Relaxed structures: BiGaO3/KTaO3 on KTaO3(001)

Each layer is strained to the substrate's lattice, and an alloy is one ordered cell. In a superlattice, the layers' middles were held while the interfaces relaxed.

Bulk BiGaO3, strained in its (001) plane, started from a⁻a⁻c⁻ tilts (BiGaO3), relaxed in r2SCAN:
{"group": "C2/c", "cell": {"a": 9.352, "b": 5.643, "c": 5.643, "beta": 126.25}, "sites": [["Bi", "4e", 0, 0.2326, 0.75], ["Ga", "4d", 0.25, 0.25, 0.5], ["O", "4e", 0, 0.18, 0.25], ["O", "8f", 0.2232, 0.4471, 0.1736]]}

A superlattice of the two layers (11 Bi, 11 Ga, 13 K, 72 O and 13 Ta atoms), relaxed in r2SCAN:
120
Lattice="5.643 0 0 0 5.643 0 0 0 46.6488" pbc="T T T"
O 4.194 1.407 0.209
O 4.354 4.126 0.208
O 0.388 0.083 1.885
Bi 5.297 2.625 1.863
O 2.659 3.015 1.924
Bi 2.548 5.318 1.881
O 4.147 1.348 3.394
O 4.568 3.998 3.561
Ga 5.556 0.064 3.747
Ga 2.791 2.814 3.825
O 1.755 4.505 3.981
O 1.306 1.559 4.133
Bi 5.524 3.159 5.604
O 5.256 5.458 5.647
Bi 2.577 0.273 5.679
O 3.319 2.734 5.678
O 1.155 1.652 7.189
O 1.667 4.473 7.189
Ga 0 0 7.532
Ga 2.821 2.821 7.532
O 3.976 1.17 7.876
O 4.488 3.991 7.876
O 0.504 0.147 9.416
Bi 5.601 2.569 9.416
O 2.317 2.969 9.416
Bi 2.864 5.391 9.416
O 3.976 1.17 10.955
O 4.488 3.991 10.955
Ga 0 0 11.299
Ga 2.821 2.821 11.299
O 1.155 1.652 11.642
O 1.667 4.473 11.642
Bi 2.779 0.252 13.182
O 3.326 2.674 13.182
Bi 0.042 3.074 13.182
O 5.139 5.496 13.182
O 1.571 4.432 14.677
O 1.096 1.68 14.763
Ga 0 5.629 15.034
Ga 2.854 2.839 15.055
O 3.925 1.165 15.325
O 4.326 4.127 15.438
O 0.324 0.205 16.911
O 2.379 2.894 16.914
Bi 3.09 5.398 16.924
Bi 0.184 2.454 16.96
O 4.102 1.279 18.526
O 4.247 4.166 18.591
Ga 2.931 2.765 18.773
Ga 5.625 5.612 18.846
O 1.161 1.601 18.949
O 1.325 4.229 19.03
Bi 0.454 2.959 20.498
K 2.868 0.02 20.669
O 2.684 2.788 20.773
O 5.525 5.635 20.806
Ta 0.04 0.029 22.709
O 1.368 1.419 22.73
O 1.35 4.203 22.681
O 4.194 1.414 22.783
Ta 2.911 2.833 22.78
O 4.183 4.238 22.773
K 2.814 0.007 24.741
K 0.014 2.834 24.74
O 2.771 2.829 24.73
O 5.64 5.632 24.736
Ta 5.637 0.018 26.705
O 1.402 1.409 26.723
O 4.219 1.411 26.705
Ta 2.814 2.84 26.734
O 1.403 4.229 26.728
O 4.22 4.226 26.714
K 2.817 0.005 28.707
O 5.632 0 28.703
O 2.819 2.819 28.703
K 5.637 2.825 28.707
Ta 0 0 30.689
O 1.411 1.411 30.689
O 4.232 1.411 30.69
Ta 2.821 2.821 30.689
O 1.411 4.232 30.689
O 4.232 4.232 30.69
O 0.001 0 32.684
K 2.822 0 32.684
K 0 2.821 32.684
O 2.821 2.821 32.684
Ta 0 0 34.679
O 1.411 1.411 34.68
O 4.232 1.411 34.678
Ta 2.821 2.821 34.679
O 1.411 4.232 34.68
O 4.232 4.232 34.678
K 2.821 0 36.674
O 5.642 0 36.674
K 0 2.822 36.674
O 2.822 2.822 36.674
Ta 2.822 2.823 38.634
Ta 0.002 0.002 38.693
O 1.411 1.414 38.655
O 4.227 1.414 38.665
O 1.411 4.229 38.657
O 4.227 4.229 38.667
K 2.818 0.002 40.648
O 2.8 2.819 40.642
K 5.641 2.823 40.648
O 0.012 0.003 40.65
O 4.225 1.419 42.617
Ta 2.818 2.824 42.573
O 4.222 4.231 42.605
Ta 5.631 0.002 42.711
O 1.413 1.416 42.669
O 1.41 4.227 42.664
O 2.904 2.833 44.619
K 5.619 2.829 44.63
K 2.82 5.637 44.616
O 5.563 5.633 44.625
O 1.373 1.483 46.535
Ta 2.737 2.764 46.506
O 1.576 4.357 46.601
Ga 5.618 5.59 46.56
